Relaxed surfaces of CaMo2O4 (Fd-3m)

Miller indices refer to the conventional cell with roughly a = 9.2 Å. A slab's termination, or an adsorbate's site, needn't be the most stable one. Unless it was free, the lattice is the bulk crystal's, which may come from another functional.

A (100) slab (8 Ca, 16 Mo and 32 O atoms, net moment 2 μB), relaxed in r2SCAN+U with the first 28 atoms held:
56
Lattice="6.3926 0 0 0 6.3926 0 0 0 32.7284" pbc="T T F"
O 3.364 0.025 12.181
O 6.225 6.368 12.181
Mo 4.818 1.598 12.373
Mo 4.771 4.794 12.373
O 3.364 3.172 12.564
O 6.225 3.221 12.564
Ca 1.598 0 13.54
O 4.77 1.766 14.517
O 4.819 4.627 14.517
Mo 0 3.172 14.708
Mo 3.196 3.22 14.708
O 1.623 1.766 14.9
O 1.574 4.627 14.9
Ca 4.794 0 15.876
O 0.168 3.221 16.852
O 3.029 3.172 16.852
Mo 1.574 1.598 17.044
Mo 1.622 4.794 17.044
O 3.029 0.025 17.235
O 0.168 6.368 17.235
Ca 4.794 3.196 18.212
O 1.623 1.431 19.188
O 1.574 4.962 19.188
Mo 0 0.024 19.379
Mo 3.196 6.369 19.379
O 4.77 1.431 19.571
O 4.819 4.962 19.571
Ca 1.598 3.196 20.547
O 0.311 3.281 7.644
O 2.866 3.259 7.653
Mo 1.567 1.612 7.82
Mo 1.609 4.775 7.845
O 0.258 6.275 7.948
O 2.918 6.327 7.938
Ca 4.791 3.191 8.731
O 1.623 1.397 9.855
O 1.573 4.97 9.87
Mo 6.352 0.019 10.026
Mo 3.232 6.351 10.032
O 4.762 1.45 10.217
O 4.824 4.922 10.224
Ca 1.598 3.176 11.213
O 3.388 0.032 21.552
O 6.215 6.367 21.555
Mo 4.817 1.617 21.658
O 3.426 3.173 21.712
Mo 4.755 4.781 21.657
O 6.217 3.233 21.941
Ca 3.116 0.011 23.812
Ca 0.072 6.389 23.801
O 4.816 1.689 23.858
Mo 0.098 3.193 23.945
O 4.833 4.717 23.867
O 1.576 1.72 24.168
Mo 3.188 3.21 24.154
O 1.569 4.679 24.166

A (111) slab (8 Ca, 16 Mo and 32 O atoms, net moment 0.6 μB), relaxed in r2SCAN+U:
56
Lattice="6.3926 0 0 0 11.3202 0 0 0 25.5715" pbc="T T F"
Mo 3.247 4.095 7.48
Ca 0.146 2.21 8.272
Ca 3.312 7.962 8.261
O 1.933 3.361 8.873
O 4.794 3.384 8.855
O 3.355 5.918 8.914
O 0.025 0.225 9.134
O 0.112 6.212 9.114
O 3.348 0.373 9.169
O 1.622 8.86 9.269
O 4.921 8.927 9.411
Mo 3.378 2.287 10.099
Mo 4.965 5.144 10.111
Mo 1.706 5.173 10.074
Mo 0.14 7.997 10.189
Mo 1.731 10.799 10.225
Mo 4.957 10.798 10.175
O 3.314 4.181 11.137
O 4.775 1.208 11.326
O 1.899 1.329 11.298
O 0.118 9.841 11.335
O 0.16 4.403 11.364
O 1.468 6.886 11.351
O 5.152 6.886 11.358
O 3.39 10.205 11.453
Ca 3.318 8.038 11.989
Ca 0.131 2.32 12.214
Mo 3.296 0.565 12.774
Mo 0.118 6.044 12.79
Ca 3.344 4.292 13.381
Ca 0.107 9.879 13.628
O 0.246 7.703 14.075
O 4.76 11.17 14.113
O 3.351 2.211 14.164
O 5.144 5.261 14.232
O 1.581 5.379 14.196
O 3.335 8.077 14.194
O 1.858 11.147 14.153
O 0.127 2.485 14.424
Mo 4.961 7.157 15.325
Mo 3.361 9.999 15.284
Mo 1.764 1.502 15.447
Mo 1.788 7.164 15.406
Mo 4.917 1.466 15.464
Mo 0.204 4.355 15.471
O 1.78 8.921 16.213
O 4.977 9.059 16.187
O 3.311 0.468 16.409
O 0.173 6.252 16.4
O 3.268 6.336 16.373
O 0.166 0.713 16.649
O 5.131 3.284 16.715
O 1.62 3.246 16.766
Ca 3.367 4.442 17.331
Ca 0.161 9.934 17.261
Mo 0.097 2.523 18.025

A (311) slab (16 Ca, 32 Mo and 64 O atoms, net moment 2 μB), relaxed in r2SCAN+U with the first 48 atoms held:
112
Lattice="11.3202 0 0 -4.1002 12.337 0 0 0 25.3577" pbc="T T F"
O 9.81 0.996 10.539
O 7.76 7.165 10.539
Ca 6.746 3.505 10.692
Ca 4.696 9.673 10.692
Mo -1.818 6.008 11.044
Mo 3.869 6.042 11.024
Mo -3.869 12.177 11.044
Mo 1.818 12.21 11.024
Mo -0.78 2.953 11.054
Mo -2.83 9.122 11.054
Ca 3.014 2.377 11.375
Ca 0.964 8.545 11.375
O -0.022 4.92 11.507
O -2.072 11.088 11.507
O 0.895 1.774 11.712
O -1.155 7.943 11.712
O 5.611 5.059 11.815
O 3.561 11.227 11.815
O 6.871 1.615 11.866
O 4.821 7.783 11.866
Mo 8.735 0.672 12.38
Mo 6.685 6.841 12.38
O 9.782 2.444 13.007
O 3.205 5.738 13.047
O 8.549 5.949 12.977
O 7.732 8.613 13.007
O 1.155 11.907 13.047
O 6.499 12.117 12.977
O 4.15 2.653 13.273
O 2.099 8.821 13.273
Ca 1.086 5.161 13.426
Ca -0.964 11.33 13.426
Mo 0.259 1.53 13.757
Mo 5.892 1.496 13.778
Mo 4.88 4.609 13.788
Mo -1.792 7.698 13.757
Mo 3.842 7.664 13.778
Mo 2.83 10.778 13.788
Ca 8.674 4.033 14.109
Ca 6.624 10.201 14.109
O 7.689 0.408 14.241
O 5.639 6.576 14.241
O 6.555 3.43 14.446
O 4.505 9.599 14.446
O 2.001 0.547 14.549
O -0.049 6.715 14.549
O 1.211 3.271 14.6
O -0.839 9.44 14.6
O 8.546 5.911 7.505
O 6.993 8.957 7.582
O 6.367 11.877 7.635
O 8.786 2.812 7.748
O 2.127 5.527 7.903
Ca -1.098 7.866 7.929
O 1.016 8.548 7.941
O 0.064 11.663 7.899
Ca 0.958 1.781 8.019
O 3.035 2.386 8.004
Mo 9.394 4.464 8.33
Mo 7.31 10.523 8.34
Ca 8.654 0.798 8.544
Mo 4.757 1.295 8.478
Mo 3.762 4.288 8.476
Ca 6.712 6.843 8.51
Mo 2.729 7.479 8.461
Mo 1.719 10.438 8.456
O 5.48 3.205 8.914
O 3.486 9.4 8.871
O 6.57 0.125 8.989
O 4.57 6.302 8.985
O -2.19 9.614 9.03
O -0.125 3.468 9.056
O -2.883 12.179 9.143
O -0.776 6.131 9.229
Mo 1.035 5.179 9.645
Mo -1.016 11.312 9.632
O 6.807 10.272 10.218
O 4.096 0.726 10.339
O 8.883 4.088 10.295
O 2.88 4.31 10.323
O 2.08 6.93 10.333
O 0.835 10.477 10.308
Mo 3.109 2.336 15.144
Mo 1.039 8.52 15.143
O 4.943 1.376 15.711
O 2.85 7.528 15.675
O -0.31 1.303 15.8
O 4.148 4.122 15.763
O -2.372 7.343 15.768
O 2.113 10.283 15.751
O -1.301 4.375 15.894
O -3.425 10.615 15.886
Ca 8.898 0.592 16.213
Ca 6.792 6.779 16.293
Mo 5.994 3.146 16.412
Mo 3.987 9.253 16.407
Mo 1.432 0.147 16.489
Mo 0.443 3.245 16.52
Mo -0.568 6.346 16.498
Mo -1.773 9.342 16.505
Ca 3.142 5.761 16.931
Ca 0.943 11.803 16.856
O 2.11 2.11 16.974
O -0.01 8.274 16.964
O 4.984 10.92 17.028
O 1.042 5.15 17.072
O -1.115 11.25 17.057
O 7.575 2.146 17.258
Mo 8.665 3.876 17.266
O 6.837 4.776 17.32
O 5.271 8.062 17.382
Mo 6.725 9.754 17.402

A (211) slab (12 Ca, 24 Mo and 48 O atoms, net moment 4 μB), relaxed in r2SCAN+U with the first 34 atoms held:
84
Lattice="6.3926 0 0 0 15.8349 0 0 0 26.4461" pbc="T T F"
Mo 0.024 2.756 11.337
O 0.025 6.466 11.282
Ca 0 8.694 11.337
Mo 3.172 10.673 11.337
Ca 0 12.653 11.337
O 0.025 14.88 11.393
O 3.172 6.692 11.591
O 1.431 1.333 12.14
O 4.962 1.373 12.111
Mo 1.598 5.405 12.294
Mo 4.794 5.444 12.266
O 1.766 9.476 12.449
O 4.627 9.516 12.42
O 6.368 4.156 12.97
Mo 6.369 0.175 13.223
Ca 3.196 2.155 13.223
Mo 3.22 8.093 13.223
O 3.221 11.803 13.167
Ca 3.196 14.031 13.223
O 3.221 4.382 13.279
O 6.368 12.029 13.476
O 1.766 6.709 13.997
O 4.627 6.669 14.026
Mo 4.794 10.742 14.18
Mo 1.598 10.78 14.152
O 4.962 14.813 14.335
O 1.431 14.853 14.306
O 3.172 9.493 14.855
O 0.025 1.305 15.053
Ca 0 3.533 15.109
Mo 3.172 5.512 15.109
Ca 0 7.491 15.109
Mo 0.024 13.429 15.109
O 0.025 9.719 15.165
Ca 6.332 13.819 7.583
O 0.025 11.694 7.669
Mo 2.953 0.232 7.846
O 3.186 11.904 7.898
O 4.636 5.677 8.579
Mo 1.57 10.693 8.617
Mo 4.846 10.72 8.59
O 1.739 14.669 8.579
O 1.346 6.259 8.674
O 4.671 14.694 8.654
Ca 3.217 3.842 9.33
O 6.382 9.516 9.29
O 3.258 1.398 9.41
Ca 3.15 7.3 9.355
Mo 3.245 13.304 9.432
Mo 6.263 5.464 9.483
O 3.233 9.559 9.514
O 6.361 1.369 9.75
O 1.802 11.925 10.251
O 4.589 11.871 10.28
Mo 4.811 0.145 10.402
Mo 1.561 0.186 10.4
O 1.325 4.223 10.502
O 4.953 4.097 10.663
O 3.152 14.732 11.078
O 3.158 1.52 15.323
O 1.44 11.978 15.925
O 4.943 12.026 15.896
Mo 1.589 0.248 16.088
Mo 4.785 0.279 16.057
O 1.706 4.425 16.231
O 4.632 4.414 16.195
O 0 14.842 16.678
O 3.066 14.966 16.703
Mo 6.346 10.747 16.937
Ca 3.184 12.848 16.933
Mo 3.178 2.912 16.959
O 3.21 6.571 16.972
Ca 3.224 8.805 17.058
O 6.31 6.711 17.208
O 1.605 1.603 17.476
O 4.713 1.699 17.605
Mo 4.74 5.381 17.98
Mo 1.572 5.516 17.993
O 5.053 9.607 18.01
O 1.38 9.68 18.023
Mo 0.201 8.186 18.495
O 3.126 4.275 18.619
Ca 6.371 2.298 18.763
O 6.361 4.488 18.844

A (210) slab (12 Ca, 24 Mo and 48 O atoms, net moment 2 μB), relaxed in r2SCAN+U with the first 33 atoms held:
84
Lattice="9.0406 0 0 4.5203 10.3785 0 0 0 27.409" pbc="T T F"
O 8.905 7.564 11.579
O 2.159 2.735 11.714
Mo 6.764 7.7 11.738
O 6.916 2.287 11.761
Mo 9.057 2.496 11.769
O 4.621 7.806 11.959
Ca 3.39 0.96 12.262
O 9.142 4.493 12.565
Mo 2.243 4.598 12.786
O 6.679 9.564 12.81
Mo 4.537 9.802 12.755
O 11.437 10.011 12.763
O 4.384 4.734 12.945
Ca 10.171 8.252 13.279
O 8.905 1.391 13.614
O 6.679 6.94 13.749
Mo 6.764 1.526 13.773
O 11.437 6.492 13.795
Mo 4.537 6.701 13.803
O 4.621 1.632 13.994
Ca 7.91 5.165 14.296
O 4.621 8.698 14.599
O 6.679 3.39 14.844
Mo 4.537 3.629 14.79
O 2.396 3.838 14.798
Mo 6.764 8.803 14.82
O 8.905 8.939 14.979
Ca 1.13 2.078 15.314
O 4.384 5.596 15.648
O 2.396 0.318 15.83
Mo 4.537 0.527 15.838
O 6.679 0.766 15.783
Mo 11.284 5.731 15.807
O 8.572 0.474 7.449
O 6.767 4.564 7.792
Mo 11.346 10.092 7.8
O 9.154 9.862 7.961
Ca 8.177 2.747 8.091
Mo 4.865 4.678 8.148
O 4.702 6.573 8.476
Mo 4.342 1.356 8.77
O 2.372 1.662 8.753
Mo 6.868 6.512 8.796
O 6.523 1.387 8.88
O 8.904 6.74 8.925
Ca 5.621 10.276 8.985
O 4.343 3.425 9.573
Mo 2.199 3.589 9.623
O 11.209 9.01 9.558
O 6.889 8.45 9.695
Mo 9.048 8.688 9.684
O 9.113 3.591 9.919
Ca 3.352 7.189 10.176
O 4.655 0.362 10.538
Mo 9.088 5.607 10.703
O 6.914 5.814 10.717
Mo 6.779 0.431 10.789
O 11.213 5.415 10.797
O 8.924 0.515 10.877
Ca 5.681 4.038 11.3
O 9.148 5.852 16.007
Ca 12.426 9.362 16.353
O 4.547 2.532 16.649
Mo 6.681 2.63 16.886
O 11.205 7.563 16.914
Mo 9.056 7.849 16.854
O 6.912 8.078 16.866
O 8.822 2.791 17.007
Ca 5.585 6.272 17.525
O 10.979 4.857 17.681
O 8.983 9.826 17.704
O 6.87 4.525 17.798
Mo 8.867 4.829 17.776
Mo 6.841 10.099 17.777
O 4.796 10.089 17.927
Ca 3.412 3.431 18.39
Mo 9.04 1.53 18.565
O 9.293 6.695 18.604
O 2.156 1.541 18.726
O 7 1.616 18.741
Mo 11.388 6.75 18.812
O 3.938 5.79 19.072
Ca 10.393 10.232 19.347
O 11.508 8.447 19.573
